Relaxed surfaces of Ba4P2S (I-42d)

Miller indices refer to the conventional cell with roughly a = 9.7 Å, c = 9.7 Å. A slab's termination, or an adsorbate's site, needn't be the most stable one. Unless it was free, the lattice is the bulk crystal's, which may come from another functional.

A (100) slab (24 Ba, 12 P and 6 S atoms), relaxed in r2SCAN with the first 19 atoms held:
42
Lattice="9.753 0 0 0 9.7381 0 0 0 30.4295" pbc="T T F"
S 4.877 4.869 12.114
S 0 7.304 12.114
Ba 1.796 4.262 12.777
Ba 3.081 7.911 12.777
P 2.438 1.217 13.359
Ba 9.091 0.607 13.91
Ba 5.539 1.827 13.91
P 8.508 3.652 14.553
P 6.121 8.521 14.553
Ba 5.539 5.476 15.195
Ba 9.091 6.696 15.195
P 2.438 6.086 15.746
Ba 1.796 3.042 16.329
Ba 3.081 9.131 16.329
S 0 0 16.991
S 4.877 2.435 16.991
Ba 7.957 3.042 17.653
Ba 6.672 9.131 17.653
P 7.315 6.086 18.236
Ba 6.043 9.148 8.133
P 7.197 6.448 8.748
Ba 4.247 5.529 9.112
Ba 0.516 6.524 9.063
P 3.279 8.499 9.544
P 1.477 3.669 9.744
Ba 0.533 0.687 10.159
Ba 3.972 1.769 10.553
P 7.133 1.086 10.753
Ba 7.906 4.11 11.106
Ba 6.766 7.802 11.575
Ba 4.275 5.463 18.67
Ba 0.601 6.721 18.671
P 1.411 3.723 19.666
P 3.467 8.462 19.659
Ba 0.546 0.495 20.204
Ba 4.33 1.945 20.194
P 7.314 1.224 20.282
Ba 8.147 4.267 21.166
Ba 6.48 7.923 21.176
S 5.191 4.94 21.642
S 9.436 7.259 21.638
Ba 2.435 6.082 21.936

A (100) slab (24 Ba, 12 P and 6 S atoms), relaxed in r2SCAN with the first 20 atoms held:
42
Lattice="9.753 0 0 0 9.7381 0 0 0 30.4295" pbc="T T F"
Ba 7.957 4.262 12.114
Ba 6.672 7.911 12.114
S 4.877 4.869 12.777
S 0 7.304 12.777
Ba 1.796 4.262 13.439
Ba 3.081 7.911 13.439
P 2.438 1.217 14.021
Ba 9.091 0.607 14.572
Ba 5.539 1.827 14.572
P 8.508 3.652 15.215
P 6.121 8.521 15.215
Ba 5.539 5.476 15.857
Ba 9.091 6.696 15.857
P 2.438 6.086 16.408
Ba 1.796 3.042 16.991
Ba 3.081 9.131 16.991
S 0 0 17.653
S 4.877 2.435 17.653
Ba 7.957 3.042 18.315
Ba 6.672 9.131 18.315
S 5.319 2.575 8.189
Ba 8.124 3.443 8.503
Ba 6.007 9.282 8.636
P 7.349 6.331 9.351
Ba 4.352 5.354 9.566
Ba 0.656 6.72 9.824
P 3.472 8.475 10.292
P 1.223 3.736 10.358
Ba 4.195 1.885 10.922
Ba 0.748 0.704 11.076
P 7.366 1.188 11.41
P 7.366 6.115 19.02
Ba 0.748 6.6 19.353
Ba 4.195 5.419 19.507
P 1.223 3.568 20.072
P 3.472 8.567 20.138
Ba 0.656 0.583 20.606
Ba 4.352 1.949 20.863
P 7.349 0.973 21.079
Ba 6.007 7.76 21.793
Ba 8.124 3.861 21.926
S 5.319 4.729 22.24

A (100) slab (24 Ba, 12 P and 6 S atoms), relaxed in r2SCAN with the first 17 atoms held:
42
Lattice="9.753 0 0 0 9.7381 0 0 0 29.8786" pbc="T T F"
P 2.438 1.217 12.226
Ba 9.091 0.607 12.777
Ba 5.539 1.827 12.777
P 8.508 3.652 13.419
P 6.121 8.521 13.419
Ba 5.539 5.476 14.062
Ba 9.091 6.696 14.062
P 2.438 6.086 14.613
Ba 1.796 3.042 15.195
Ba 3.081 9.131 15.195
S 0 0 15.857
S 4.877 2.435 15.857
Ba 7.957 3.042 16.519
Ba 6.672 9.131 16.519
P 7.315 6.086 17.102
Ba 4.214 5.476 17.653
Ba 0.662 6.696 17.653
Ba 4.26 5.548 8.039
Ba 0.617 6.625 8.039
P 1.728 3.828 8.554
P 3.149 8.344 8.554
Ba 0.633 0.901 9.135
Ba 4.243 1.534 9.135
P 7.315 1.217 9.918
Ba 7.978 4.179 10.417
Ba 6.652 7.993 10.417
S 5.005 5.013 10.925
S 9.624 7.159 10.925
Ba 1.893 4.283 11.702
Ba 2.984 7.89 11.702
P 1.298 3.67 18.246
P 3.578 8.502 18.246
Ba 0.62 0.7 19.037
Ba 4.256 1.735 19.037
P 7.315 1.217 19.158
Ba 7.83 4.217 20.103
Ba 6.8 7.956 20.103
S 4.927 5.415 20.719
S 9.702 6.757 20.719
Ba 2.123 4.19 21.3
Ba 2.754 7.982 21.3
P 2.438 1.217 21.552

A (112) slab (24 Ba, 12 P and 6 S atoms), relaxed in r2SCAN with the first 18 atoms held:
42
Lattice="8.4421 0 0 0 13.7929 0 0 0 27.2806" pbc="T T F"
Ba 7.412 4.25 11.425
Ba 3.191 6.095 11.425
Ba 1.726 1.738 11.878
Ba 5.947 8.607 11.878
S 4.238 3.448 12.908
S 0.017 6.896 12.908
Ba 5.986 0.802 13.398
Ba 1.765 9.543 13.398
P 7.068 11.189 13.416
P 2.847 12.949 13.416
P 0.005 2.604 14.389
P 4.226 7.74 14.389
Ba 1.829 5.186 14.931
Ba 6.05 5.159 14.931
Ba 4.604 11.146 15.403
Ba 0.383 12.991 15.403
Ba 3.139 1.71 15.855
Ba 7.36 8.634 15.855
Ba 0.313 1.891 8.131
Ba 4.534 8.454 8.131
S 2.574 0.262 9.171
S 6.795 10.083 9.171
Ba 4.394 2.926 9.338
Ba 0.173 7.419 9.338
P 1.492 4.301 9.556
P 5.713 6.044 9.556
P 6.935 1.022 10.428
P 2.713 9.323 10.428
Ba 0.392 11.968 10.565
Ba 4.613 12.17 10.565
S 1.381 10.485 17.047
S 5.602 13.652 17.047
Ba 7.252 2.554 17.364
Ba 3.031 7.79 17.364
P 4.414 4.536 17.565
P 0.193 5.808 17.565
P 1.268 0.751 18.431
P 5.489 9.594 18.431
Ba 7.6 11.937 18.735
Ba 3.379 12.201 18.735
Ba 2.039 3.77 19.216
Ba 6.26 6.575 19.216

A (211) slab (24 Ba, 12 P and 6 S atoms), relaxed in r2SCAN with the first 16 atoms held:
42
Lattice="8.4421 0 0 -0.0173 13.7823 0 0 0 27.6922" pbc="T T F"
Ba 1.1 8.584 11.831
Ba 5.282 10.369 11.881
Ba 6.695 6.002 12.273
Ba 2.442 12.907 12.265
P 4.234 7.762 13.338
P 8.421 11.207 13.297
S 1.413 1.732 13.815
P 5.646 3.437 13.805
Ba 2.512 5.154 13.845
Ba 6.681 0.048 13.863
S 0 6.902 14.81
P 4.2 12.088 14.821
Ba 2.409 9.522 15.303
Ba 6.63 9.509 15.279
Ba 3.925 1.696 15.812
Ba 8.107 3.481 15.861
Ba 2.74 3.566 8.233
Ba 7.762 6.221 8.416
Ba 3.942 12.8 8.493
P 1.742 0.843 9.38
P 5.505 4.461 9.368
P 2.75 10.406 9.878
Ba 8.336 11.806 9.88
Ba 3.938 7.281 9.978
S 6.949 8.603 9.957
P 1.366 5.24 10.506
S 5.724 13.631 10.823
Ba 7.953 2.505 10.96
Ba 3.904 2.514 11.424
Ba 5.327 6.03 16.279
Ba 0.983 12.739 16.888
P 2.803 4.296 17.182
P 7.046 1.004 17.416
S 4.241 8.685 17.62
Ba 1.274 7.019 17.838
P 8.199 9.99 17.893
Ba 5.231 12.122 17.895
S 3.062 0.472 18.73
P 7.242 5.236 18.8
Ba 0.878 2.666 19.141
Ba 5.104 2.895 19.114
Ba 6.398 8.184 19.593

A (001) slab (48 Ba, 24 P and 12 S atoms), relaxed in r2SCAN with the first 38 atoms held:
84
Lattice="9.753 0 0 0 19.5061 0 0 0 30.4071" pbc="T T F"
Ba 1.796 4.214 12.162
Ba 7.957 5.539 12.162
Ba 1.796 13.967 12.162
Ba 7.957 15.292 12.162
S 4.877 4.877 12.769
S 4.877 14.63 12.769
Ba 5.539 1.796 13.376
Ba 4.214 7.957 13.376
Ba 5.539 11.549 13.376
Ba 4.214 17.71 13.376
P 2.438 1.245 13.986
P 7.315 8.508 13.986
P 2.438 10.998 13.986
P 7.315 18.261 13.986
Ba 9.091 1.796 14.596
Ba 0.662 7.957 14.596
Ba 9.091 11.549 14.596
Ba 0.662 17.71 14.596
S 0 4.877 15.204
S 0 14.63 15.204
Ba 3.081 4.214 15.811
Ba 6.672 5.539 15.811
Ba 3.081 13.967 15.811
Ba 6.672 15.292 15.811
P 6.121 2.438 16.421
P 3.632 7.315 16.421
P 6.121 12.191 16.421
P 3.632 17.068 16.421
Ba 3.081 0.662 17.031
Ba 6.672 9.091 17.031
Ba 3.081 10.415 17.031
Ba 6.672 18.844 17.031
S 0 0 17.638
S 0 9.753 17.638
Ba 9.091 3.081 18.245
Ba 0.662 6.672 18.245
Ba 9.091 12.834 18.245
Ba 0.662 16.425 18.245
S 9.747 0.007 8.38
Ba 9.372 2.928 8.541
Ba 0.379 16.584 8.535
Ba 0.519 6.515 8.625
Ba 9.24 12.997 8.615
P 2.479 4.125 9.138
P 7.337 5.765 9.126
P 2.422 13.74 9.122
P 7.276 15.385 9.135
Ba 5.449 3.05 9.698
Ba 4.382 6.694 9.73
Ba 4.299 16.445 9.722
Ba 5.38 12.816 9.75
S 4.877 0.015 10.583
S 4.875 9.738 10.613
Ba 1.847 0.562 10.838
Ba 7.903 18.94 10.843
Ba 7.86 9.038 10.983
Ba 1.891 10.467 10.988
P 1.179 7.431 11.471
P 8.576 12.059 11.45
P 1.248 17.036 11.546
P 8.505 2.479 11.562
P 2.431 13.321 18.835
P 7.322 15.911 18.842
P 2.536 3.733 18.939
P 7.219 6.04 18.934
Ba 5.566 2.975 19.407
Ba 4.184 6.776 19.412
Ba 5.457 12.793 19.583
Ba 4.301 16.472 19.579
S 4.862 0.034 19.829
S 4.894 9.72 19.807
Ba 1.825 0.452 20.694
Ba 7.926 9.296 20.708
Ba 1.815 10.374 20.665
Ba 7.944 18.892 20.651
P 8.91 2.536 21.291
P 0.847 7.224 21.289
P 8.988 12.117 21.277
P 0.761 17.137 21.279
Ba 1.714 4.299 21.801
Ba 8.041 5.455 21.796
Ba 1.898 14.279 21.851
Ba 7.852 14.981 21.856
S 4.873 14.625 22.018

A (321) slab (32 Ba, 16 P and 8 S atoms), relaxed in r2SCAN with the first 27 atoms held:
56
Lattice="8.4421 0 0 -2.8428 21.0497 0 0 0 27.5874" pbc="T T F"
Ba -1.765 17.649 11.815
S 0 4.519 11.87
Ba 1.082 20.268 11.868
Ba 6.663 11.501 12.25
Ba 8.107 0.962 12.255
S 1.396 13.165 12.521
Ba 2.409 6.999 12.849
Ba 6.63 6.99 12.823
P 5.629 14.841 12.833
P 4.2 9.61 12.861
Ba 5.268 3.381 13.113
Ba 2.495 16.519 13.198
P 4.216 19.175 13.193
P 2.804 1.517 13.804
Ba 1.061 10.133 14.421
Ba 3.908 12.752 14.475
S -0.017 18.053 14.476
Ba 1.047 3.985 14.856
Ba -0.352 14.495 14.861
S 4.221 5.649 15.128
P 0.013 7.325 15.44
Ba -1.829 20.524 15.429
P 7.025 2.094 15.467
Ba 2.392 20.533 15.455
Ba 5.251 16.914 15.719
Ba 5.321 9.003 15.804
P -1.4 11.659 15.8
Ba -0.361 18.507 8.164
P 5.824 16.739 8.877
Ba 6.694 4.091 9.432
S 5.163 11.896 9.541
Ba 3.99 19.236 9.678
Ba 5.675 8.801 9.867
Ba 3.834 14.75 10.024
Ba -0.696 14.604 10.116
S -1.486 20.622 10.063
P 1.388 17.121 10.279
P 5.558 1.416 10.364
Ba 2.692 2.895 10.529
P 4.473 5.662 10.698
Ba 2.393 10.905 10.694
P -0.022 9.069 11.376
P 2.788 14.898 16.422
Ba 3.671 2.394 17.049
Ba 6.876 5.097 16.982
S 3.03 10.647 17.114
Ba 2.25 6.936 17.399
Ba 1.245 17.502 17.413
S 4.238 19.254 17.606
Ba 0.849 12.835 17.858
Ba 5.11 13.194 17.91
P -1.227 15.577 18.045
P 1.241 4.121 18.092
P -0.244 20.566 18.088
Ba -0.111 1.328 18.407
Ba -2.023 18.316 19.375
